Relaxed point defects in Cs5BiO4 (C2/m)

Each is one defect in a periodic cell, named by the atoms that it adds and removes. Nearby atoms may have rearranged, and its site needn't be the most stable one. Unless it was free, the lattice is the bulk crystal's, which may come from another functional.

One O vacancy (Bi6Cs30O23, charge +2), loosely relaxed in r2SCAN+rVV10:
59
Lattice="10.6586 -6.2541 -0.1949 10.6586 6.2541 -0.1949 -2.6194 0 13.3328" pbc="T T T"
O 17.762 -2.046 -0.272
O 7.396 -4.046 -0.123
Cs 16.818 0.051 1.319
Cs 5.8 2.263 1.507
Cs 12.91 2.33 1.482
Cs 9.441 3.956 1.452
Cs 5.81 -2.356 1.617
Cs 12.956 -2.323 1.643
Cs 9.429 -3.989 1.672
Cs 2.665 -0.006 1.681
Cs 9.677 0.012 1.68
O 19.493 0.087 3.322
O 15.074 -1.69 3.609
O 5.313 0.011 3.643
O 12.3 -0.014 3.552
O 8.137 1.597 3.707
O 15.1 1.577 3.775
O 11.591 4.661 3.793
O 11.631 -4.577 3.861
O 8.064 -1.667 3.883
Bi 14.128 -0.082 4.549
Bi 7.125 0.029 4.646
Cs 7.168 4.227 4.661
Bi -0.054 0.031 4.818
Cs 10.758 2.094 4.825
Cs 7.114 -4.238 4.87
Cs 3.629 -2.031 4.867
Cs 10.709 -2.021 4.938
Cs 3.661 1.979 4.985
Cs 15.035 1.979 7.95
Cs 7.981 -2.029 8.008
Cs 11.585 -4.243 8.068
Cs 15.061 -2.035 8.075
Bi 18.746 0.032 8.109
Cs 7.938 2.09 8.111
Bi 11.573 0.04 8.29
Cs 11.524 4.224 8.28
Bi 4.569 -0.079 8.388
O 10.637 -1.666 9.034
O 7.06 -4.583 9.086
O 7.105 4.66 9.138
O 3.595 1.577 9.168
O 10.553 1.597 9.24
O 3.621 -1.688 9.324
O 13.383 0.015 9.296
O 6.395 -0.015 9.389
O -0.804 0.087 9.61
Cs 9.262 -3.999 11.271
Cs 12.88 -2.352 11.322
Cs 5.736 -2.328 11.295
Cs 9.014 0.004 11.257
Cs 16.025 -0.006 11.256
Cs 12.894 2.26 11.432
Cs 5.785 2.331 11.453
Cs 9.252 3.95 11.482
Cs 1.883 0.054 11.619
O 11.298 -4.042 13.065
O 8.041 1.737 13.133
O 0.931 -2.043 13.206

One Cs vacancy (Bi6Cs29O24, charge -1), loosely relaxed in r2SCAN+rVV10:
59
Lattice="10.6586 -6.2541 -0.1949 10.6586 6.2541 -0.1949 -2.6194 0 13.3328" pbc="T T T"
O 17.815 -2.002 -0.237
O 10.616 2.159 -0.187
Cs 12.829 2.484 1.441
Cs 16.896 0.032 1.514
Cs 5.71 -2.46 1.576
Cs 2.841 -0.002 1.565
Cs 9.331 -3.809 1.673
Cs 12.816 -2.445 1.651
Cs 9.874 -0.044 1.68
Cs 5.761 2.451 1.737
Cs 9.332 3.861 1.724
O 12.597 0.151 3.246
O 11.724 -4.989 3.377
O 7.894 -1.569 3.466
O 19.436 0.019 3.49
O 15.193 -1.673 3.827
O 5.167 0.081 3.769
O 7.981 1.648 3.927
O 15.326 1.595 4.121
O 11.339 4.433 4.398
Bi 7.057 -0.083 4.621
Bi 14.131 -0.052 4.605
Cs 7.332 -4.055 4.917
Cs 3.537 -2.045 4.882
Bi -0.052 0.116 4.861
Cs 10.696 1.71 4.886
Cs 3.459 2.046 4.989
Cs 7.202 4.245 4.966
Cs 15.104 1.988 7.936
Cs 11.516 4.251 7.904
Cs 15.104 -2.022 8.007
Bi 18.817 0.065 8.004
Cs 11.47 -4.087 8.089
Cs 7.956 2.003 8.14
Bi 11.605 -0.139 8.208
Cs 7.998 -1.964 8.252
Bi 4.572 -0.031 8.254
O 10.682 1.63 8.811
O 3.504 1.619 8.94
O 7.154 4.646 8.923
O 7.141 -4.576 9.033
O 3.547 -1.655 9.053
O 13.431 -0.021 9.194
O 10.614 -1.583 9.329
O 6.278 0.036 9.439
O -0.74 0.037 9.493
Cs 12.896 2.33 11.191
Cs 16.101 0.002 11.331
Cs 9.281 3.957 11.304
Cs 9.35 -3.913 11.449
Cs 12.897 -2.25 11.433
Cs 1.859 0.017 11.416
Cs 5.75 -2.31 11.515
Cs 8.971 0.04 11.519
Cs 5.71 2.272 11.593
O 11.582 4.166 12.859
O 15.112 2.026 12.974
O 8.034 -2.041 13.119
O 1.003 2.066 13.232

One Bi vacancy (Bi5Cs30O24, charge -3), loosely relaxed in r2SCAN+rVV10:
59
Lattice="10.6586 -6.2541 -0.1949 10.6586 6.2541 -0.1949 -2.6194 0 13.3328" pbc="T T T"
Cs 16.53 -0.002 1.306
Cs 12.957 -2.227 1.575
Cs 9.846 -0.003 1.62
Cs 12.967 2.213 1.551
Cs 5.794 -2.491 1.719
Cs 5.796 2.489 1.718
Cs 9.536 -4.176 1.792
Cs 9.512 4.149 1.781
Cs 2.642 -0.01 1.897
O 18.588 0 3.039
O 5.236 0 3.574
O 11.923 3.854 3.605
O 11.895 -3.837 3.667
O 8.001 -1.611 3.677
O 12.392 0.006 3.659
O 8.004 1.616 3.7
O 15.175 -1.623 3.938
O 15.178 1.615 3.973
Bi 7.046 -0.003 4.584
Bi 14.153 -0.011 4.75
Cs 7.288 -4.316 4.851
Cs 10.631 -1.974 4.912
Cs 10.658 2.014 4.892
Cs 7.274 4.323 4.855
Cs 3.543 -2.056 4.99
Cs 3.542 2.054 4.993
Cs 11.514 -4.245 7.953
Cs 15.14 2.03 8.046
Cs 11.508 4.244 7.974
Cs 15.136 -2.031 8.062
Bi 18.776 0.003 8.083
Cs 7.968 2.02 8.142
Cs 7.966 -2.032 8.16
Bi 11.686 0.011 8.178
Bi 4.539 -0.001 8.251
O 10.677 -1.645 8.948
O 3.518 -1.64 9.036
O 3.519 1.639 9.035
O 10.667 1.649 8.973
O 7.153 -4.63 9.137
O 7.166 4.621 9.123
O 6.311 -0.001 9.33
O 13.459 0.004 9.265
O -0.72 0.007 9.464
Cs 12.845 -2.368 11.325
Cs 12.857 2.389 11.314
Cs 8.998 0.006 11.446
Cs 16.107 0.006 11.413
Cs 9.322 -3.967 11.52
Cs 5.785 -2.302 11.55
Cs 5.783 2.301 11.541
Cs 9.313 3.976 11.52
Cs 1.888 0.009 11.597
O 15.098 -2.1 12.882
O 15.094 2.101 12.892
O 8.042 -2.029 13.06
O 8.04 2.03 13.061
O 0.952 -2.001 13.233
O 0.953 2.008 13.245

One interstitial O atom (Bi6Cs30O25, charge -2), loosely relaxed in r2SCAN+rVV10:
61
Lattice="10.6586 -6.2541 -0.1949 10.6586 6.2541 -0.1949 -2.6194 0 13.3328" pbc="T T T"
Cs 16.914 -0.002 1.408
Cs 12.863 -2.315 1.509
Cs 9.686 -0.001 1.502
Cs 12.862 2.319 1.51
Cs 9.315 -3.794 1.617
Cs 9.313 3.794 1.618
Cs 5.766 -2.413 1.672
Cs 2.691 -0.001 1.691
Cs 5.774 2.405 1.665
O 19.562 -0.001 3.276
O 12.183 -0.004 3.444
O 15.127 -1.645 3.462
O 15.119 1.644 3.469
O 5.233 -0.001 3.735
O 11.654 -4.617 3.891
O 8.03 -1.628 3.871
O 8.03 1.626 3.879
O 11.656 4.614 3.88
Bi 14.31 -0.004 4.509
Bi 7.067 -0.003 4.725
Cs 10.756 -1.953 4.802
Bi -0.047 -0.004 4.836
Cs 10.764 1.953 4.799
Cs 7.068 -4.365 4.902
Cs 3.659 -2.133 4.94
Cs 3.662 2.139 4.931
Cs 7.069 4.366 4.906
O 16.048 0 6.039
Cs 11.552 -4.227 8.016
Cs 15.172 -1.882 8.004
Cs 15.172 1.882 8.004
Cs 11.543 4.226 8.022
Cs 7.954 -2.086 8.102
Bi 18.765 0.007 8.128
Cs 7.963 2.083 8.098
Bi 4.563 0.013 8.248
Bi 11.657 0.002 8.23
O 3.563 -1.621 9.044
O 10.61 -1.641 8.976
O 10.61 1.641 8.986
O 3.558 1.627 9.08
O 7.2 -4.628 9.271
O 6.354 0.004 9.315
O 7.208 4.629 9.257
O 13.351 -0.001 9.418
O -0.679 0.005 9.493
Cs 12.946 -2.425 11.272
Cs 16.077 0.004 11.306
Cs 12.944 2.422 11.275
Cs 9.397 -3.871 11.372
Cs 5.806 -2.378 11.368
Cs 8.917 0.004 11.376
Cs 5.813 2.389 11.364
Cs 9.392 3.881 11.377
Cs 1.856 0.002 11.501
O 7.998 -2.054 13.06
O 7.999 2.057 13.065
O 4.509 -4.147 13.167
O 4.509 4.15 13.163
O 0.97 -2.019 13.255
O 0.969 2.018 13.259

One interstitial Cs atom (Bi6Cs31O24, charge +1), relaxed in r2SCAN+rVV10:
61
Lattice="10.6586 -6.2541 -0.1949 10.6586 6.2541 -0.1949 -2.6194 0 13.3328" pbc="T T T"
O 7.426 -4.367 -0.056
O 10.65 -2.083 -0.136
O 10.649 2.084 -0.134
O 7.434 4.37 -0.05
Cs 20.348 -0.01 0.159
Cs 16.676 0.001 1.259
Cs 12.893 -2.435 1.535
Cs 12.893 2.434 1.534
Cs 5.765 -2.39 1.609
Cs 2.799 0.002 1.623
Cs 9.988 -0.002 1.574
Cs 5.768 2.395 1.612
Cs 9.182 -3.351 1.894
Cs 9.185 3.342 1.905
O 19.494 0.002 3.105
O 12.348 -0.001 3.546
O 5.295 0.001 3.556
O 11.583 -4.62 3.676
O 11.578 4.614 3.67
O 15.121 -1.648 3.83
O 15.116 1.651 3.836
O 8.033 -1.633 4.161
O 8.033 1.633 4.166
Bi -0.095 -0.002 4.649
Bi 14.123 -0.001 4.623
Cs 7.151 -4.307 4.847
Bi 6.939 -0.001 4.837
Cs 3.579 -1.987 4.877
Cs 10.771 -2.015 4.917
Cs 3.586 1.994 4.879
Cs 10.774 2.012 4.922
Cs 7.151 4.313 4.851
Cs 15.006 -2.104 7.878
Cs 15.014 2.108 7.871
Cs 11.441 -4.246 8.09
Cs 7.92 -2.03 8.146
Bi 18.657 0.004 8.118
Cs 7.917 2.034 8.143
Cs 11.437 4.245 8.092
Bi 11.502 0.002 8.25
Bi 4.436 0.002 8.381
O 6.999 -4.617 9.127
O 13.373 0.008 9.125
O 6.998 4.623 9.121
O 10.622 -1.651 9.163
O 3.46 -1.64 9.218
O 3.459 1.643 9.22
O 10.614 1.651 9.16
O 6.259 0.002 9.372
O -0.867 0.002 9.555
Cs 15.69 0.004 10.849
Cs 12.947 -2.394 11.289
Cs 12.948 2.401 11.285
Cs 9.37 -3.83 11.379
Cs 8.893 0.001 11.417
Cs 9.37 3.827 11.377
Cs 5.825 -2.416 11.47
Cs 1.81 0.002 11.485
Cs 5.824 2.417 11.473
O 1.017 -2.116 13.233
O 1.024 2.12 13.234

One interstitial Bi atom (Bi7Cs30O24, charge +3), loosely relaxed in r2SCAN+rVV10:
61
Lattice="10.6586 -6.2541 -0.1949 10.6586 6.2541 -0.1949 -2.6194 0 13.3328" pbc="T T T"
O 14.012 4.087 -0.251
O 14.025 -4.072 -0.235
O 7.133 -4.161 -0.104
O 7.14 4.142 -0.123
Cs 16.753 -0.012 1.37
Cs 9.357 -3.906 1.486
Cs 12.823 2.311 1.547
Cs 9.369 3.934 1.458
Cs 5.791 -2.292 1.592
Cs 12.838 -2.312 1.574
Cs 5.82 2.258 1.575
Cs 2.649 0.001 1.728
Cs 9.74 0.008 2.293
O 19.471 -0.001 3.216
O 14.994 1.653 3.624
O 11.585 -4.622 3.689
O 14.985 -1.652 3.691
O 5.307 -0.01 3.737
O 12.212 0.007 3.673
O 11.585 4.621 3.686
O 8.095 -1.634 4.057
O 8.089 1.611 4.098
Bi 14.095 0.022 4.556
Bi -0.073 -0.002 4.702
Cs 7.105 -4.258 4.789
Cs 7.108 4.25 4.797
Cs 3.589 -2 4.916
Bi 7.038 -0.023 4.865
Cs 3.597 1.984 4.927
Cs 10.753 -2.193 5.055
Cs 10.75 2.199 5.055
Cs 14.963 -1.964 7.774
Cs 14.959 1.985 7.805
Bi 18.73 0.015 8.03
Cs 11.49 -4.292 8.233
Bi 11.649 0.005 8.213
Cs 11.485 4.305 8.232
Cs 7.985 -1.993 8.31
Cs 7.994 1.978 8.279
Bi 4.679 -0.001 8.69
O 7.006 4.626 8.916
O 6.983 -4.633 8.969
O 10.667 -1.623 9.066
O 10.673 1.634 9.07
O 3.547 -1.598 9.306
O 13.422 0.002 9.28
O 3.561 1.618 9.271
O -0.917 0.011 9.675
O 6.357 0.007 10.102
Cs 5.665 -2.962 11.048
Cs 5.673 2.978 11.009
Cs 15.721 -0.002 11.25
Cs 12.874 -2.501 11.316
Cs 12.863 2.5 11.32
Cs 9.179 -4.051 11.499
Cs 10.032 -0.004 11.537
Cs 9.181 4.043 11.467
Cs 1.881 0.002 11.752
Bi 6.424 0.012 12.29
O 7.744 -1.526 12.596
O 7.75 1.544 12.592

One interstitial Bi atom (Bi7Cs30O24, charge +2, atomic moments summing to 0.6 μB), loosely relaxed in r2SCAN+rVV10:
61
Lattice="10.6586 -6.2541 -0.1949 10.6586 6.2541 -0.1949 -2.6194 0 13.3328" pbc="T T T"
O 14.01 4.09 -0.254
O 14.024 -4.084 -0.245
Cs 16.784 -0.001 1.307
Cs 9.309 -3.847 1.512
Cs 12.859 -2.232 1.544
Cs 12.859 2.229 1.536
Cs 9.342 3.912 1.469
Cs 5.755 -2.311 1.571
Cs 5.771 2.305 1.567
Cs 2.561 0.002 1.687
Cs 9.684 0.024 2.371
O 19.38 0.003 3.197
O 5.24 -0.005 3.636
O 15.02 1.642 3.649
O 11.492 -4.617 3.697
O 15.019 -1.641 3.664
O 11.487 4.62 3.704
O 12.208 0.003 3.772
O 7.997 -1.632 4.117
O 7.995 1.607 4.184
Bi 14.127 0.005 4.571
Bi -0.175 0.005 4.697
Cs 7.077 -4.251 4.814
Cs 3.503 -2.003 4.824
Cs 3.514 2.001 4.825
Cs 7.082 4.243 4.808
Bi 6.899 -0.027 4.878
Cs 10.683 -2.183 5.085
Cs 10.686 2.191 5.096
Cs 14.977 -2.042 7.821
Cs 14.98 2.048 7.825
Bi 11.793 0.007 8.036
Cs 11.395 -4.323 8.141
Bi 18.647 0.003 8.126
Cs 11.394 4.333 8.138
Cs 7.982 -1.924 8.296
Cs 7.975 1.915 8.272
Bi 4.267 -0.001 8.377
O 10.76 -1.626 8.808
O 10.755 1.637 8.811
O 6.949 -4.617 9.075
O 6.953 4.617 9.067
O 3.398 -1.629 9.315
O 13.472 0.006 9.257
O 3.401 1.633 9.305
O -0.971 0.005 9.722
O 7.455 0.005 10.346
Cs 5.648 2.777 11.046
Cs 5.644 -2.776 11.051
Cs 15.793 0.001 11.2
Cs 12.859 -2.51 11.263
Cs 12.861 2.511 11.262
Cs 10.173 -0.006 11.371
Cs 9.147 -3.986 11.521
Cs 9.166 3.941 11.475
Cs 1.773 0.001 11.687
Bi 6.863 0.001 12.347
O 7.992 -1.591 13.029
O 7.982 1.598 13.032
O 4.518 4.111 13.149
O 4.52 -4.11 13.152

O in place of one Cs atom (Bi6Cs29O25, charge -1), loosely relaxed in r2SCAN+rVV10:
60
Lattice="10.6586 -6.2541 -0.1949 10.6586 6.2541 -0.1949 -2.6194 0 13.3328" pbc="T T T"
O 10.68 2.092 -0.174
O 7.168 -4.129 -0.121
O 10.558 -1.853 -0.136
O 3.573 -1.965 -0.035
O 7.022 3.605 0.458
Cs 9.737 4.525 1.077
Cs 16.976 -0.069 1.485
Cs 12.873 2.439 1.519
Cs 12.888 -2.365 1.55
Cs 9.313 -3.758 1.677
Cs 9.791 0.175 1.652
Cs 5.715 -2.548 1.76
Cs 2.978 0.154 1.77
Cs 6.486 2.668 2.955
O 19.535 -0.007 3.244
O 12.305 0.088 3.622
O 11.645 4.665 3.614
O 15.014 -1.684 3.742
O 15.133 1.598 3.723
O 7.955 -1.933 3.852
O 5.323 -0.005 3.855
O 11.595 -4.596 4.036
Bi 14.142 -0.017 4.597
Bi -0.075 -0.086 4.788
Cs 3.522 -2.085 4.898
Cs 10.642 -1.947 4.858
O 8.185 1.099 4.909
Cs 10.695 2.157 4.909
Cs 7.146 -4.598 5.038
Bi 6.952 -0.559 5.041
Cs 3.573 2.034 5.201
Cs 15.016 2.067 7.884
Bi 18.804 -0.326 7.989
Cs 7.955 1.949 7.982
Cs 11.618 4.313 8.13
Cs 11.452 -4.17 8.164
Cs 15.131 -2.035 8.179
Bi 11.7 0.009 8.221
Bi 4.568 -0.16 8.383
O 7.043 -4.841 8.479
Cs 7.981 -2.158 8.454
O 10.728 1.723 8.902
O 3.522 1.547 8.96
O 10.694 -1.56 9.136
O 13.465 0.062 9.316
O 7.137 4.533 9.332
O 3.605 -1.714 9.378
O -0.812 0.023 9.525
O 6.327 -0.026 9.47
Cs 16.093 0.381 11.004
Cs 9.431 3.796 11.3
Cs 8.969 0.021 11.436
Cs 12.93 2.421 11.352
Cs 5.762 2.309 11.529
Cs 8.896 -4.066 11.577
Cs 12.758 -2.226 11.625
Cs 1.74 0.13 11.592
Cs 5.399 -1.683 12.011
O 15.396 -1.592 12.581
O 11.173 -4.141 12.905

O in place of one Cs atom (Bi6Cs29O25, charge -3), loosely relaxed in r2SCAN+rVV10:
60
Lattice="10.6586 -6.2541 -0.1949 10.6586 6.2541 -0.1949 -2.6194 0 13.3328" pbc="T T T"
O 10.577 2.196 -0.129
O 7.237 4.201 0.016
Cs 16.926 0.022 1.441
Cs 12.797 2.496 1.446
Cs 5.674 -2.497 1.508
Cs 2.767 -0.065 1.516
Cs 9.824 -0.057 1.511
Cs 9.267 -3.765 1.609
Cs 12.789 -2.486 1.552
Cs 5.738 2.436 1.735
Cs 9.317 3.739 1.886
O 12.688 0.099 3.095
O 11.677 -4.899 3.281
O 7.832 -1.473 3.378
O 19.444 0.077 3.455
O 15.25 -1.708 3.746
O 5.01 0.004 3.706
O 15.425 1.57 3.972
O 7.763 1.661 4.091
O 11.408 4.49 4.18
Bi 14.203 -0.058 4.479
Bi 6.874 -0.139 4.627
Bi -0.012 0.135 4.779
Cs 7.409 -3.955 4.911
Cs 3.476 -2.159 4.922
Cs 3.389 2.07 4.938
Cs 10.559 0.877 4.999
Cs 7.223 4.317 4.977
O 10.868 -1.264 6.801
Cs 11.403 4.102 7.839
Cs 15.078 -2.078 7.858
Cs 15.156 1.853 7.925
Cs 11.468 -3.821 8
Bi 18.892 0.142 7.956
Cs 7.769 2.036 7.974
Cs 8.325 -1.76 8.149
Bi 4.503 -0.089 8.266
Bi 11.635 -0.013 8.436
O 7.121 4.775 8.834
O 7.28 -4.444 8.948
O 3.484 -1.739 9.045
O 3.474 1.561 8.997
O 10.224 1.69 8.954
O 13.804 -0.221 9.313
O 6.213 -0.008 9.439
O -0.707 0.035 9.497
O 10.805 -1.382 9.782
Cs 12.948 2.345 11.106
Cs 9.279 3.895 11.215
Cs 9.476 -3.759 11.331
Cs 5.869 -2.505 11.264
Cs 13.071 -2.406 11.325
Cs 16.181 -0.061 11.299
Cs 1.776 -0.01 11.298
Cs 8.829 0.121 11.385
Cs 5.774 2.358 11.537
O 11.57 4.097 12.812
O 15.106 2.042 12.895
O 7.976 -2.071 13.08
O 1.003 1.985 13.249

O in place of one Bi atom (Bi5Cs30O25, charge -3), loosely relaxed in r2SCAN+rVV10:
60
Lattice="10.6586 -6.2541 -0.1949 10.6586 6.2541 -0.1949 -2.6194 0 13.3328" pbc="T T T"
Cs 16.27 -0.02 0.978
Cs 9.137 -3.957 1.458
Cs 9.993 0.003 1.533
Cs 9.146 3.881 1.538
Cs 12.785 -2.748 1.597
Cs 5.69 -2.358 1.591
Cs 5.682 2.392 1.63
Cs 12.818 2.647 1.628
O 18.42 -0.022 2.587
O 12.565 -0.025 3.237
O 19.76 -0.01 3.22
O 15.312 1.595 3.534
O 8.101 -1.671 3.625
O 15.31 -1.64 3.638
O 5.425 0.021 3.569
O 8.135 1.659 3.618
Cs 1.11 -0.066 3.948
Bi 14.288 0.004 4.382
Bi 7.248 0.005 4.524
Cs 7.415 -4.365 4.711
Cs 7.413 4.333 4.728
Cs 10.813 -1.937 4.814
Cs 10.828 1.868 4.947
Cs 4.135 -2.153 5.051
Cs 4.08 2.096 5.13
O 12.143 -4.119 5.299
O 12.228 4.019 5.397
Cs 15.094 -1.981 7.906
Cs 11.675 -4.381 7.976
Cs 8.071 -2.088 8.007
Bi 18.74 -0.034 8.036
Cs 14.922 2.101 8.005
Cs 8.048 2.074 8.118
Cs 11.573 4.285 8.05
Bi 11.702 -0.137 8.159
Bi 4.644 -0.05 8.388
O 10.686 1.528 8.829
O 6.985 -4.635 8.881
O 10.673 -1.69 9.065
O 7.059 4.616 9.083
O 3.818 1.686 9.155
O 6.524 -0.058 9.294
O 13.462 -0.042 9.263
O 3.651 -1.554 9.406
O -0.918 0.026 9.64
Cs 13.061 -2.537 11.102
Cs 9.465 -3.737 11.249
Cs 15.981 0.024 11.215
Cs 12.812 2.439 11.166
Cs 5.961 2.344 11.344
Cs 5.924 -2.358 11.356
Cs 9.205 0.092 11.469
Cs 1.798 -0.013 11.759
Cs 9.069 4.552 11.916
O 11.617 -3.985 12.936
O 4.438 -4.1 13.018
O 11.54 4.033 12.969
O 4.552 4.11 13.037
O 8.122 -2.067 13.105
O 8.151 2.12 13.084

Cs in place of one O atom (Bi6Cs31O23, charge +1), loosely relaxed in r2SCAN+rVV10:
60
Lattice="10.6586 -6.2541 -0.1949 10.6586 6.2541 -0.1949 -2.6194 0 13.3328" pbc="T T T"
O 17.721 -2.067 -0.22
O 17.716 2.064 -0.208
O 3.976 -1.798 0.135
O 3.92 1.825 0.098
Cs 6.242 -0.033 0.446
Cs 2.228 -0.005 1.29
Cs 9.962 0.003 1.5
Cs 17.133 -0.01 1.534
Cs 9.347 -3.834 1.627
Cs 12.852 -2.422 1.558
Cs 12.872 2.435 1.569
Cs 9.348 3.829 1.628
Cs 5.654 -2.936 2.024
Cs 5.65 2.9 1.978
O 8.039 -1.657 3.493
O 12.406 0.008 3.459
O 19.482 -0.005 3.503
O 8.042 1.651 3.48
O 11.61 -4.606 3.929
O 11.614 4.601 3.925
O 15.141 -1.635 4.101
O 15.144 1.628 4.149
Bi 7.121 0.002 4.457
Cs 10.56 -1.949 4.759
Bi 14.022 -0.012 4.773
Cs 10.561 1.948 4.767
Bi -0.035 -0.005 4.925
Cs 7.255 -4.207 5.035
Cs 3.577 -2.006 5.025
Cs 3.578 2.008 5.014
Cs 7.243 4.184 5.006
Cs 11.45 -4.125 7.973
Cs 11.451 4.134 7.982
Cs 15.048 -2.008 8.078
Cs 15.039 2.012 8.07
Cs 7.885 -1.967 8.238
Bi 18.621 -0.009 8.17
Cs 7.889 1.971 8.24
Bi 11.531 0.005 8.328
Bi 4.49 0.007 8.412
O 3.446 -1.631 9.162
O 10.575 -1.631 9.2
O 3.444 1.643 9.166
O 10.575 1.642 9.201
O 7.085 -4.611 9.276
O 13.369 0.004 9.3
O 7.095 4.609 9.315
O -0.817 0.008 9.422
O 6.203 0.004 9.581
Cs 1.502 0.01 11.133
Cs 9.412 -3.838 11.33
Cs 15.972 0.002 11.333
Cs 9.41 3.856 11.334
Cs 12.899 -2.406 11.401
Cs 8.917 0.004 11.421
Cs 12.892 2.415 11.427
Cs 5.821 -2.467 11.483
Cs 5.822 2.451 11.496
O 8.144 -2.175 13.119
O 8.171 2.188 13.126

Cs in place of one O atom (Bi6Cs31O23, charge +3), loosely relaxed in r2SCAN+rVV10:
60
Lattice="10.6586 -6.2541 -0.1949 10.6586 6.2541 -0.1949 -2.6194 0 13.3328" pbc="T T T"
O 10.691 -2.159 -0.167
O 10.692 2.13 -0.168
O 7.045 4.143 -0.056
O 7.115 -4.177 -0.042
O 3.549 -1.897 0.154
O 3.439 1.83 0.162
Cs 0.684 0.121 0.492
Cs 12.981 -2.345 1.492
Cs 9.941 -0.012 1.51
Cs 17.003 -0.013 1.546
Cs 12.978 2.359 1.54
Cs 5.884 -2.56 1.633
Cs 5.853 2.537 1.624
Cs 9.285 3.649 1.734
Cs 9.29 -3.579 1.768
Cs 3.488 -0.032 2.158
O 19.688 0.007 3.266
O 11.808 -4.644 3.435
O 11.813 4.65 3.465
O 12.49 -0.015 3.65
O 15.313 -1.641 3.831
O 15.289 1.647 3.847
O 8.157 -1.618 4.02
O 8.178 1.627 3.954
Bi 7.019 0.022 4.506
Bi 0.222 0.01 4.594
Bi 14.306 -0.008 4.655
Cs 10.851 2.025 4.836
Cs 7.335 -4.313 4.944
Cs 10.843 -2.024 4.851
Cs 7.352 4.307 4.949
Cs 3.579 2.232 5.083
Cs 3.581 -2.221 5.153
Cs 11.538 -4.28 8.12
Cs 7.976 -2.023 8.1
Cs 15.155 -1.982 8.118
Cs 8.007 2.02 8.139
Cs 15.149 1.952 8.13
Cs 11.526 4.272 8.13
Bi 4.635 0.026 8.299
Bi 11.687 0.001 8.333
Bi 18.783 0.007 8.342
O 3.602 -1.653 8.963
O 10.663 -1.637 9.106
O 3.589 1.65 9.073
O 10.683 1.633 9.148
O 7.146 -4.614 9.379
O 6.368 -0.002 9.449
O 7.155 4.614 9.358
O 13.434 -0.026 9.467
O -0.739 0.012 9.78
Cs 9.484 -3.624 11.222
Cs 12.89 -2.377 11.33
Cs 12.912 2.338 11.346
Cs 9.503 3.684 11.281
Cs 5.827 -2.374 11.42
Cs 8.913 -0.016 11.374
Cs 15.992 -0.022 11.362
Cs 5.806 2.363 11.417
Cs 1.817 0.014 11.596

Cs in place of one O atom (Bi6Cs31O23, charge -1), relaxed in r2SCAN+rVV10:
60
Lattice="10.6586 -6.2541 -0.1949 10.6586 6.2541 -0.1949 -2.6194 0 13.3328" pbc="T T T"
O 17.654 2.095 -0.262
O 6.996 4.115 -0.045
O 3.611 -1.991 0.079
O 3.591 1.996 0.095
Cs 7.088 -0.006 0.856
Cs 2.174 -0.003 1.458
Cs 17.017 -0.013 1.527
Cs 9.234 -3.785 1.613
Cs 12.761 2.56 1.64
Cs 9.238 3.793 1.629
Cs 12.749 -2.55 1.659
Cs 10.365 0.009 1.651
Cs 5.502 -2.863 1.896
Cs 5.489 2.838 1.926
O 7.984 -1.54 3.25
O 8.046 1.559 3.244
O 19.402 0.015 3.458
O 12.366 0.012 3.651
O 11.54 -4.62 3.834
O 15.137 1.602 3.931
O 11.549 4.631 3.924
O 15.113 -1.639 3.964
Bi 7.092 0.037 4.501
Cs 10.454 -1.966 4.786
Bi 14.099 -0.003 4.78
Cs 10.482 1.971 4.838
Cs 7.168 -4.118 4.926
Bi -0.131 0.028 4.912
Cs 7.172 4.15 4.917
Cs 3.516 -2.061 5.029
Cs 3.473 2.043 5.097
Cs 11.51 -4.182 8.11
Cs 15.11 -2.043 8.06
Cs 15.098 2.031 8.081
Cs 11.529 4.221 8.063
Cs 7.984 -2.008 8.239
Bi 11.68 -0.008 8.248
Bi 18.749 -0.013 8.182
Cs 7.967 1.989 8.218
Bi 4.603 -0.039 8.379
O 3.527 1.606 9.114
O 10.67 1.635 9.066
O 3.524 -1.614 9.238
O 10.664 -1.599 9.151
O 7.107 -4.649 9.254
O 13.459 -0.006 9.34
O 7.11 4.63 9.274
O -0.759 -0.001 9.603
O 6.311 -0.005 9.57
Cs 12.877 2.412 11.313
Cs 9.387 -3.854 11.396
Cs 5.832 -2.48 11.396
Cs 12.862 -2.395 11.35
Cs 8.941 0.006 11.386
Cs 15.983 -0.022 11.352
Cs 5.82 2.457 11.392
Cs 9.389 3.854 11.372
Cs 1.734 0.005 11.507
O 8.029 -2.076 13.125
O 8.034 2.101 13.128

Cs in place of one O atom (Bi6Cs31O23, charge +2, atomic moments summing to 0.7 μB), loosely relaxed in r2SCAN+rVV10:
60
Lattice="10.6586 -6.2541 -0.1949 10.6586 6.2541 -0.1949 -2.6194 0 13.3328" pbc="T T T"
O 10.766 -2.154 -0.191
O 17.698 -2.094 -0.168
O 17.698 2.098 -0.16
O 10.774 2.157 -0.187
O 3.982 -1.792 0.135
O 3.978 1.787 0.12
Cs 6.142 -0.018 0.269
Cs 2.176 0.001 1.222
Cs 12.958 -2.357 1.464
Cs 9.922 0.002 1.48
Cs 12.957 2.367 1.477
Cs 9.402 -3.874 1.62
Cs 17.042 -0.003 1.559
Cs 9.401 3.869 1.624
Cs 5.754 -2.861 2.006
Cs 5.756 2.849 1.983
O 12.438 0.001 3.462
O 19.496 -0.005 3.477
O 8.074 -1.625 3.784
O 8.082 1.624 3.77
O 11.628 -4.613 3.875
O 11.631 4.606 3.87
O 15.17 -1.641 4.041
O 15.168 1.639 4.07
Bi 7.065 0.005 4.547
Bi 14.083 -0.008 4.738
Cs 10.716 -1.98 4.755
Cs 10.72 1.978 4.763
Bi -0.014 -0.005 4.887
Cs 7.261 -4.261 5.05
Cs 3.563 -2.027 4.98
Cs 3.563 2.029 4.967
Cs 7.254 4.254 5.04
Cs 11.423 -4.123 7.941
Cs 11.416 4.128 7.949
Cs 15.02 -2.019 8.107
Cs 15.015 2.019 8.104
Cs 7.864 -1.996 8.221
Bi 18.542 0.001 8.204
Cs 7.872 1.998 8.226
Bi 11.541 0.002 8.339
Bi 4.444 0.007 8.416
O 3.408 -1.623 9.19
O 10.55 -1.637 9.167
O 3.407 1.631 9.204
O 10.555 1.641 9.172
O 7.048 -4.601 9.354
O -0.867 0.01 9.381
O 13.353 -0.002 9.357
O 7.056 4.605 9.363
O 6.196 0.004 9.527
Cs 1.428 0.004 11.027
Cs 9.367 -3.828 11.318
Cs 9.368 3.834 11.326
Cs 12.884 -2.432 11.399
Cs 8.913 0.002 11.4
Cs 15.942 0 11.387
Cs 12.882 2.428 11.411
Cs 5.814 -2.444 11.493
Cs 5.814 2.438 11.498
